Relaxed structures from a DFT study of interstitial Cu at the threading mixed (a+c) dislocation in GaN (P63mc)

They can include metastable forms and reference structures, such as a clean host or a free molecule. Learned potentials proposed many of the starting structures, and made any amorphous part.

The defect in the dipole's cell (CuGa336N336, net moment 1 μB), relaxed in r2SCAN:
673
Lattice="19.2073 -19.3712 2.4399 18.9034 19.3712 -3.2153 0 0 10.3674" pbc="T T T"
N 21.732 9.211 -1.762
N 17.031 11.956 -1.794
N 23.366 11.992 -1.776
N 20.217 11.971 -1.72
N 15.721 14.794 -1.702
N 18.84 14.751 -1.602
N 21.978 14.758 -1.605
Ga 28.047 7.452 -1.523
Ga 13.742 10.072 -1.477
Ga 26.463 10.164 -1.373
N 20.664 17.537 -1.393
N 17.496 17.565 -1.383
Ga 15.32 7.252 -1.344
Ga 26.614 4.726 -1.156
Ga 24.918 7.428 -1.21
Ga 16.936 10.086 -1.221
Ga 23.319 10.157 -1.169
Ga 15.436 12.911 -1.217
Ga 24.962 12.917 -1.172
Ga 18.563 7.334 -1.12
Ga 21.765 7.387 -1.081
Ga 20.143 10.122 -1.119
Ga 18.635 12.886 -1.072
Ga 21.813 12.905 -1.059
Ga 23.495 4.661 -0.959
Ga 20.327 4.61 -0.919
Ga 17.297 15.684 -0.92
Ga 20.434 15.672 -0.892
Ga 28.577 2.103 -0.845
Ga 22.265 1.876 -0.665
Ga 25.406 1.956 -0.745
Ga 19.118 18.454 -0.671
Ga 35.344 0.965 -0.606
Ga 32.202 1.242 -0.623
Ga 19.116 1.824 -0.64
Ga 27.214 -0.7 -0.441
N 32.571 4.776 -0.39
N 7.087 4.65 -0.265
Ga 12.842 0.54 -0.124
Ga 34.167 3.77 -0.12
N 10.36 4.581 -0.091
Ga 9.883 0.846 0.043
N 8.869 7.407 -0.044
Ga 3.581 0.924 0.074
Ga 6.74 0.918 0.056
N 10.538 10.215 0.14
N 29.55 4.808 0.239
Ga 16.768 -3.801 0.301
Ga 5.451 3.703 0.278
Ga 8.659 3.67 0.348
N 12.128 7.317 0.258
N 13.734 4.396 0.434
N 27.983 7.476 0.417
Ga 7.214 6.479 0.466
N 13.768 10.112 0.498
N 32.035 -4.691 0.55
Ga 11.93 3.575 0.577
N 15.347 7.252 0.628
N 26.415 10.187 0.571
N 12.2 -4.774 0.722
Ga 31.183 4.088 0.688
Ga 10.43 6.416 0.667
N 24.894 7.423 0.735
N 16.946 10.097 0.745
Ga 15.393 -6.592 0.822
N 26.586 4.7 0.786
N 18.575 7.319 0.842
N 20.135 10.129 0.838
N 23.292 10.168 0.781
N 15.431 12.933 0.758
N 24.913 12.95 0.776
N 10.649 -7.439 0.88
Ga 31.465 -6.498 0.92
N 17.122 4.493 0.933
Ga 29.609 6.61 0.865
N 21.762 7.377 0.872
Ga 12.093 9.194 0.921
N 18.616 12.908 0.889
N 21.779 12.929 0.894
N 20.35 4.58 1.04
N 23.504 4.635 0.991
N 17.245 15.72 1.042
N 33.522 -1.698 1.063
N 28.632 2.021 1.106
Ga 13.68 6.28 1.054
Ga 28.026 9.276 1.053
N 20.385 15.708 1.063
N 7.566 -7.387 1.239
Ga 13.84 -4.061 1.181
N 25.441 1.911 1.211
Ga 15.316 9.129 1.249
Ga 13.789 11.95 1.213
Ga 12.28 -6.585 1.329
N 9.236 -4.666 1.271
N 32.249 1.301 1.318
N 15.99 1.642 1.345
N 19.141 1.781 1.318
N 22.294 1.843 1.291
Ga 26.505 6.54 1.296
Ga 24.892 9.251 1.342
N 19.076 18.494 1.283
Cu 30.637 -3.931 1.438
Ga 33.416 -3.596 1.42
N 30.28 -0.517 1.362
N 35.373 1.016 1.352
Ga 28.191 3.849 1.37
Ga 16.966 6.381 1.426
Ga 18.539 9.182 1.44
Ga 16.994 11.95 1.422
Ga 10.7 -9.241 1.492
N 6.187 -4.607 1.51
N 27.245 -0.755 1.501
Ga 23.373 6.487 1.511
Ga 21.736 9.222 1.47
Ga 20.198 11.966 1.509
Ga 23.366 11.99 1.459
N 11.2 -1.984 1.565
N 21.03 -0.958 1.624
N 24.166 -0.904 1.56
Ga 15.577 3.515 1.579
Ga 20.198 6.445 1.555
Ga 18.792 14.734 1.633
Ga 21.951 14.745 1.63
Ga 15.628 14.76 1.553
N 28.972 -3.339 1.684
N 8.069 -1.845 1.695
N 14.745 -1.364 1.695
N 17.869 -1.054 1.704
Ga 18.796 3.649 1.737
Ga 21.982 3.704 1.749
Ga 25.117 3.76 1.65
Ga 9.176 -6.504 1.782
N 4.918 -1.828 1.782
Ga 35.171 -0.863 1.792
N 12.822 0.574 1.805
N 34.143 3.848 1.814
Ga 17.472 17.535 1.842
Ga 20.636 17.516 1.836
Ga 10.837 -3.822 1.851
N 22.95 -3.703 1.887
N 26.084 -3.651 1.874
Ga 32.097 -0.629 1.877
Ga 27.098 1.105 1.927
N 19.828 -3.748 1.989
N 3.609 0.948 2.028
N 6.766 0.946 2.011
N 9.898 0.889 1.994
Ga 20.774 0.915 2.049
Ga 23.928 0.968 1.993
Ga 30.361 1.479 1.979
N 23.076 -14.721 2.135
N 24.797 -6.46 2.124
Ga 7.786 -3.705 2.146
Ga 17.645 0.832 2.09
Ga 33.852 1.992 2.13
N 19.904 -14.726 2.2
N 23.265 -9.229 2.246
N 21.605 -6.492 2.158
N 16.746 -3.883 2.237
Ga 28.904 -1.53 2.197
Ga 14.642 0.579 2.245
N 5.478 3.727 2.236
N 21.631 -11.984 2.269
N 24.832 -11.963 2.257
N 20.088 -9.254 2.346
N 26.491 -9.191 2.315
N 28.06 -6.38 2.274
Ga 4.67 -3.688 2.279
Ga 22.658 -1.832 2.33
Ga 25.797 -1.763 2.276
N 8.69 3.708 2.311
N 16.783 -14.668 2.386
N 18.474 -11.977 2.428
N 18.461 -6.544 2.353
Ga 19.515 -1.883 2.411
Ga 12.871 -1.397 2.404
Ga 9.711 -0.998 2.394
N 7.239 6.499 2.427
Ga 16.368 -2.038 2.52
Ga 3.373 -0.918 2.517
Ga 6.536 -0.924 2.469
N 11.961 3.604 2.535
N 31.063 3.752 2.499
Ga 19.621 -18.452 2.552
N 16.935 -9.264 2.608
Ga 24.569 -4.582 2.597
Ga 27.762 -4.471 2.635
N 10.466 6.439 2.634
Ga 21.482 -15.682 2.737
N 15.337 -11.943 2.744
Ga 21.437 -4.626 2.651
Ga 11.561 1.706 2.725
Ga 8.389 1.826 2.741
Ga 5.223 1.858 2.73
Ga 18.34 -15.682 2.847
Ga 23.223 -7.373 2.813
N 15.335 -6.564 2.76
Ga 18.359 -4.69 2.836
Ga 2.058 1.85 2.755
N 29.548 6.54 2.803
Ga 20.064 -12.923 2.942
Ga 23.226 -12.903 2.857
Ga 21.693 -10.156 2.928
Ga 24.875 -10.117 2.906
Ga 20.075 -7.417 2.93
Ga 26.437 -7.311 2.861
N 31.449 -6.434 2.886
Ga 32.672 4.67 2.856
N 12.123 9.204 2.894
N 13.789 -9.244 3.002
N 13.72 -3.777 2.998
Ga 7.105 4.625 2.957
N 13.736 6.298 3.031
N 27.977 9.244 2.993
Ga 18.549 -10.171 3.109
Ga 28.088 -10.101 3.054
Ga 10.362 4.539 3.121
Ga 16.939 -12.896 3.174
N 12.208 -11.897 3.187
Ga 16.961 -7.448 3.222
Ga 29.697 -7.271 3.202
N 26.451 6.493 3.239
Ga 8.854 7.394 3.173
N 15.329 9.158 3.218
N 13.749 12.051 3.178
N 12.217 -6.527 3.269
Ga 15.305 -4.728 3.318
N 28.094 3.747 3.31
N 24.863 9.234 3.287
Ga 15.413 -10.151 3.438
N 10.643 -9.207 3.433
N 33.345 -3.556 3.366
N 16.987 6.373 3.39
N 18.546 9.186 3.399
N 21.727 9.214 3.422
Ga 10.495 10.214 3.355
N 16.994 11.981 3.389
N 23.359 11.994 3.408
N 15.531 3.521 3.524
Ga 29.697 4.744 3.484
N 20.186 6.425 3.51
N 23.341 6.454 3.46
Ga 12.082 7.301 3.468
N 20.201 11.978 3.465
N 15.534 14.825 3.509
Ga 13.833 -12.808 3.584
Ga 31.768 -4.624 3.623
N 25.059 3.698 3.595
N 18.777 14.76 3.59
N 21.956 14.761 3.582
Ga 13.839 -7.45 3.663
N 9.114 -6.461 3.724
N 35.141 -0.826 3.746
N 18.76 3.62 3.695
N 21.937 3.661 3.702
Ga 13.76 4.417 3.665
Ga 28.046 7.449 3.661
Ga 13.7 10.14 3.711
N 10.739 -3.736 3.786
N 32.097 -0.62 3.813
Ga 15.307 7.276 3.839
Ga 26.462 10.163 3.811
N 20.652 17.537 3.792
N 17.472 17.566 3.799
Ga 12.27 -10.111 3.86
N 23.877 0.911 3.949
N 27.06 1.009 3.882
N 30.29 1.339 3.915
Ga 12.351 -4.729 3.969
N 17.599 0.79 4.039
N 20.726 0.865 4.001
Ga 26.617 4.72 4.029
Ga 24.918 7.426 3.974
Ga 16.921 10.104 3.963
Ga 23.316 10.158 4.016
Ga 15.387 12.93 3.98
Ga 24.958 12.916 4.012
Ga 10.716 -7.418 4.125
N 7.717 -3.654 4.091
N 33.845 2.069 4.079
Ga 17.08 4.549 4.146
Ga 18.558 7.341 4.064
Ga 21.764 7.387 4.103
Ga 20.137 10.127 4.065
Ga 18.613 12.891 4.116
Ga 21.804 12.906 4.126
N 4.612 -3.646 4.229
N 25.776 -1.829 4.229
N 28.932 -1.732 4.156
N 14.605 0.55 4.177
Ga 23.5 4.655 4.225
N 22.617 -1.886 4.283
Ga 33.506 -1.743 4.294
N 12.816 -1.323 4.339
Ga 28.589 2.087 4.344
Ga 20.328 4.611 4.265
Ga 17.206 15.694 4.263
Ga 20.402 15.673 4.292
N 19.468 -1.939 4.364
N 6.478 -0.876 4.424
N 9.651 -0.944 4.353
Ga 25.427 1.932 4.44
N 19.648 -18.421 4.508
Ga 7.591 -7.386 4.481
Ga 9.265 -4.691 4.516
N 16.367 -2.118 4.469
N 3.322 -0.876 4.471
Ga 19.119 1.825 4.544
Ga 22.274 1.873 4.518
Ga 19.103 18.45 4.513
N 21.396 -4.67 4.601
N 24.573 -4.623 4.55
N 27.849 -4.543 4.601
Ga 30.3 -0.531 4.617
Ga 35.35 0.965 4.579
Ga 32.204 1.229 4.558
Ga 15.971 1.717 4.568
N 21.502 -15.659 4.691
Ga 6.178 -4.622 4.748
Ga 27.299 -0.781 4.733
N 11.498 1.792 4.682
N 2.01 1.89 4.708
N 5.179 1.899 4.684
N 8.351 1.875 4.697
N 18.348 -15.65 4.796
N 23.237 -12.887 4.812
N 23.201 -7.39 4.768
N 26.437 -7.335 4.827
N 18.283 -4.749 4.779
Ga 11.148 -2.072 4.799
Ga 24.169 -0.875 4.794
N 32.569 4.774 4.792
N 20.057 -12.907 4.892
N 21.679 -10.154 4.879
N 24.881 -10.116 4.864
N 20.029 -7.438 4.877
Ga 8.037 -1.879 4.923
Ga 14.72 -1.283 4.934
Ga 17.855 -0.993 4.927
Ga 21.018 -0.921 4.852
N 7.088 4.652 4.919
N 28.118 -10.097 5.021
Ga 4.889 -1.849 5.012
N 16.909 -12.874 5.115
N 18.513 -10.171 5.053
Ga 22.956 -3.672 5.116
Ga 26.139 -3.614 5.089
Ga 12.843 0.541 5.059
Ga 34.166 3.768 5.062
N 10.361 4.583 5.093
N 8.871 7.412 5.141
N 16.891 -7.48 5.164
N 29.732 -7.267 5.173
Ga 19.825 -3.71 5.222
Ga 9.884 0.846 5.227
Ga 6.741 0.918 5.24
Ga 18.105 -17.512 5.264
N 15.186 -4.82 5.254
Ga 29.375 -3.496 5.263
Ga 3.583 0.924 5.258
N 10.542 10.234 5.33
Ga 19.956 -14.759 5.434
Ga 23.111 -14.747 5.364
N 15.356 -10.17 5.379
Ga 21.605 -6.464 5.39
Ga 24.781 -6.425 5.352
N 29.551 4.807 5.421
N 12.127 7.325 5.442
N 13.765 -12.855 5.523
Ga 21.66 -11.992 5.502
Ga 24.84 -11.969 5.482
Ga 23.27 -9.214 5.476
Ga 26.472 -9.179 5.536
Ga 28.014 -6.368 5.489
N 31.377 -4.395 5.46
Ga 16.772 -3.801 5.484
Ga 5.452 3.703 5.462
Ga 8.659 3.672 5.532
Ga 16.857 -14.72 5.626
Ga 20.113 -9.244 5.583
N 13.763 -7.486 5.602
Ga 18.483 -6.515 5.593
N 13.733 4.401 5.617
Ga 7.216 6.482 5.65
N 27.983 7.476 5.6
Ga 18.524 -11.995 5.667
N 13.75 10.152 5.675
N 12.206 -10.142 5.799
Ga 16.982 -9.275 5.85
Ga 11.93 3.577 5.761
Ga 10.431 6.42 5.85
N 15.34 7.266 5.809
N 26.415 10.187 5.755
N 12.2 -4.774 5.906
Ga 31.184 4.087 5.876
N 24.893 7.424 5.919
N 16.94 10.109 5.927
N 15.423 12.953 5.943
Ga 15.401 -11.983 5.985
Ga 15.393 -6.592 6.006
N 26.585 4.703 5.969
Ga 29.609 6.609 6.048
N 18.572 7.324 6.025
N 20.132 10.132 6.021
N 23.29 10.169 5.965
N 24.912 12.95 5.96
N 10.648 -7.44 6.064
Ga 31.304 -6.276 6.066
N 17.119 4.498 6.114
N 21.76 7.378 6.055
Ga 12.093 9.204 6.105
N 18.609 12.912 6.074
N 21.776 12.93 6.078
Ga 13.846 -9.276 6.246
N 20.349 4.582 6.223
N 23.503 4.636 6.174
Ga 13.68 6.284 6.236
Ga 28.026 9.276 6.236
N 17.203 15.727 6.214
N 20.37 15.708 6.244
N 33.481 -1.688 6.251
N 28.63 2.027 6.292
Ga 12.277 -11.939 6.43
N 7.563 -7.387 6.423
Ga 13.841 -4.062 6.363
N 25.442 1.911 6.393
Ga 15.307 9.148 6.425
Ga 13.757 12.013 6.356
Ga 12.279 -6.586 6.513
N 9.233 -4.666 6.455
N 30.271 -0.505 6.542
N 35.363 1.012 6.538
N 32.239 1.318 6.498
N 15.99 1.643 6.528
N 19.141 1.782 6.501
N 22.295 1.844 6.473
Ga 26.504 6.541 6.48
Ga 24.891 9.252 6.525
N 19.065 18.492 6.466
Ga 33.129 -3.569 6.561
Ga 28.189 3.853 6.553
Ga 16.963 6.387 6.607
Ga 18.535 9.187 6.622
Ga 16.983 11.962 6.609
Ga 23.364 11.991 6.643
Ga 10.699 -9.243 6.676
N 6.179 -4.607 6.695
N 11.199 -1.984 6.748
N 24.17 -0.903 6.745
N 27.252 -0.766 6.666
Ga 20.196 6.447 6.737
Ga 23.372 6.488 6.694
Ga 21.734 9.223 6.653
Ga 20.193 11.97 6.692
Ga 15.552 14.787 6.702
N 21.031 -0.957 6.806
Ga 15.578 3.516 6.764
Ga 25.116 3.76 6.83
Ga 18.766 14.741 6.808
Ga 21.942 14.747 6.811
N 8.066 -1.846 6.879
N 14.746 -1.363 6.879
N 17.87 -1.053 6.887
Ga 18.796 3.651 6.92
Ga 21.981 3.705 6.931
Ga 9.175 -6.505 6.966
Ga 10.835 -3.823 7.035
N 26.085 -3.65 7.034
N 4.912 -1.828 6.966
Ga 35.146 -0.87 6.979
N 12.821 0.572 6.988
N 34.142 3.852 6.997
Ga 17.457 17.534 7.024
Ga 20.629 17.516 7.018
N 22.953 -3.703 7.068
N 29.144 -3.403 7.114
Ga 32.079 -0.605 7.067
Ga 27.096 1.094 7.094
N 18.058 -17.464 7.218
N 19.829 -3.748 7.171
N 3.606 0.946 7.212
N 6.764 0.945 7.194
N 9.897 0.888 7.178
Ga 20.774 0.916 7.231
Ga 23.928 0.968 7.175
Ga 30.348 1.478 7.16
N 23.076 -14.721 7.318
N 21.605 -6.492 7.342
N 24.798 -6.461 7.311
Ga 7.782 -3.705 7.329
Ga 17.645 0.833 7.273
Ga 33.847 1.997 7.312
N 19.904 -14.725 7.383
N 24.832 -11.963 7.44
N 23.265 -9.229 7.43
N 16.747 -3.883 7.42
Ga 28.905 -1.558 7.352
Ga 14.642 0.579 7.429
N 5.477 3.726 7.419
N 21.631 -11.983 7.453
N 20.088 -9.254 7.529
N 26.488 -9.192 7.499
N 18.461 -6.544 7.536
N 28.052 -6.403 7.454
Ga 4.658 -3.688 7.463
Ga 22.658 -1.832 7.51
Ga 25.803 -1.767 7.453
N 8.69 3.706 7.494
N 16.783 -14.669 7.569
N 18.474 -11.977 7.612
Ga 19.516 -1.883 7.594
Ga 12.871 -1.398 7.587
Ga 9.709 -0.999 7.577
N 7.239 6.498 7.61
Ga 19.624 -18.451 7.737
Ga 16.368 -2.038 7.703
Ga 3.366 -0.919 7.701
Ga 6.533 -0.925 7.652
N 11.961 3.601 7.718
N 31.063 3.765 7.687
N 16.934 -9.264 7.792
Ga 21.438 -4.626 7.833
Ga 24.572 -4.581 7.773
Ga 27.748 -4.49 7.768
N 10.466 6.434 7.816
Ga 21.483 -15.682 7.921
N 15.337 -11.944 7.927
N 15.335 -6.564 7.944
Ga 11.56 1.704 7.908
Ga 2.055 1.848 7.938
Ga 8.388 1.824 7.924
Ga 5.221 1.857 7.913
Ga 18.341 -15.682 8.031
Ga 23.227 -12.903 8.041
Ga 23.223 -7.373 7.997
Ga 18.36 -4.69 8.019
Ga 32.674 4.676 8.041
N 29.548 6.545 7.985
Ga 20.064 -12.923 8.126
Ga 21.693 -10.156 8.112
Ga 24.875 -10.118 8.09
Ga 20.076 -7.417 8.114
Ga 26.438 -7.315 8.053
N 31.41 -6.265 8.061
Ga 7.105 4.624 8.14
N 12.131 9.188 8.079
Ga 28.092 -10.092 8.236
N 13.789 -9.244 8.186
N 13.72 -3.776 8.18
N 13.739 6.289 8.215
N 27.978 9.246 8.176
Ga 18.549 -10.171 8.293
Ga 10.361 4.535 8.304
N 13.858 11.925 8.324
Ga 16.938 -12.896 8.357
N 12.208 -11.897 8.37
Ga 16.961 -7.448 8.405
Ga 29.712 -7.234 8.374
N 26.451 6.497 8.423
Ga 8.855 7.392 8.356
N 15.362 9.115 8.395
N 12.217 -6.527 8.452
Ga 15.306 -4.727 8.502
N 33.191 -3.547 8.528
N 28.092 3.76 8.492
N 24.865 9.235 8.47
Ga 10.5 10.202 8.532
Ga 15.413 -10.151 8.622
N 10.643 -9.207 8.617
N 16.997 6.359 8.572
N 23.341 6.457 8.643
N 18.559 9.175 8.582
N 15.532 3.517 8.708
Ga 29.697 4.751 8.667
N 20.19 6.421 8.693
Ga 12.082 7.289 8.65
Ga 13.833 -12.81 8.767
Ga 13.839 -7.45 8.846
N 25.052 3.711 8.775
Ga 13.759 4.41 8.848
N 9.114 -6.461 8.908
N 35.121 -0.829 8.931
N 18.761 3.617 8.878
N 21.935 3.663 8.884
Ga 12.27 -10.111 9.044
Ga 31.55 -4.48 9.04
N 10.738 -3.737 8.969
N 32.072 -0.601 9.007
N 23.865 0.919 9.131
N 27.028 1.051 9.053
N 30.286 1.369 9.102
Ga 12.351 -4.728 9.152
N 17.597 0.79 9.222
N 20.72 0.865 9.184
Ga 10.716 -7.418 9.309
N 7.715 -3.654 9.274
N 28.82 -1.55 9.293
N 33.844 2.074 9.262
Ga 17.083 4.541 9.33
N 4.607 -3.647 9.412
N 25.743 -1.818 9.413
N 14.603 0.55 9.361
N 19.46 -1.94 9.547
N 22.599 -1.886 9.464
Ga 33.473 -1.743 9.468
N 12.815 -1.323 9.522
N 9.65 -0.945 9.536
N 6.476 -0.877 9.607
N 19.642 -18.424 9.692
Ga 7.59 -7.386 9.665
Ga 9.264 -4.691 9.7
N 24.523 -4.627 9.73
N 27.671 -4.567 9.723
N 16.363 -2.118 9.652
N 3.317 -0.877 9.654
N 21.377 -4.673 9.783
Ga 30.277 -0.49 9.807
Ga 15.969 1.716 9.752
N 21.501 -15.661 9.875
Ga 6.175 -4.621 9.931
N 11.497 1.791 9.865
N 2.008 1.889 9.891
N 5.178 1.898 9.868
N 8.35 1.874 9.88
N 18.346 -15.652 9.98
N 23.237 -12.888 9.996
N 24.883 -10.116 10.048
N 23.2 -7.394 9.952
N 26.447 -7.336 10.02
N 18.276 -4.751 9.962
Ga 29.055 -3.307 10.045
Ga 11.147 -2.072 9.983
Ga 21.007 -0.919 10.036
Ga 24.141 -0.868 9.975
N 20.057 -12.908 10.075
N 21.679 -10.156 10.063
N 20.027 -7.44 10.061
Ga 8.036 -1.879 10.106
Ga 14.717 -1.284 10.118
Ga 17.85 -0.993 10.111
N 18.513 -10.172 10.237
N 28.121 -10.098 10.203
Ga 4.886 -1.85 10.195
N 16.91 -12.873 10.299
N 16.89 -7.481 10.347
Ga 22.926 -3.671 10.301
Ga 26.056 -3.611 10.285
Ga 18.099 -17.514 10.447
N 29.772 -7.26 10.361
N 15.184 -4.82 10.438
Ga 19.815 -3.71 10.407
Ga 23.11 -14.748 10.547
Ga 24.78 -6.427 10.532
Ga 19.955 -14.761 10.618
N 15.357 -10.169 10.563
Ga 21.603 -6.465 10.573
N 13.766 -12.851 10.706
Ga 21.66 -11.993 10.686
Ga 24.841 -11.97 10.666
Ga 23.27 -9.216 10.659
Ga 26.475 -9.179 10.72
Ga 28.026 -6.345 10.674
Ga 16.857 -14.719 10.81
Ga 20.113 -9.245 10.766
N 13.763 -7.486 10.786
Ga 18.482 -6.516 10.777
Ga 18.525 -11.995 10.851
N 12.207 -10.14 10.982
Ga 16.982 -9.275 11.033
Ga 15.402 -11.981 11.169
Ga 13.847 -9.275 11.43
Ga 12.277 -11.936 11.613
N 18.054 -17.465 12.401
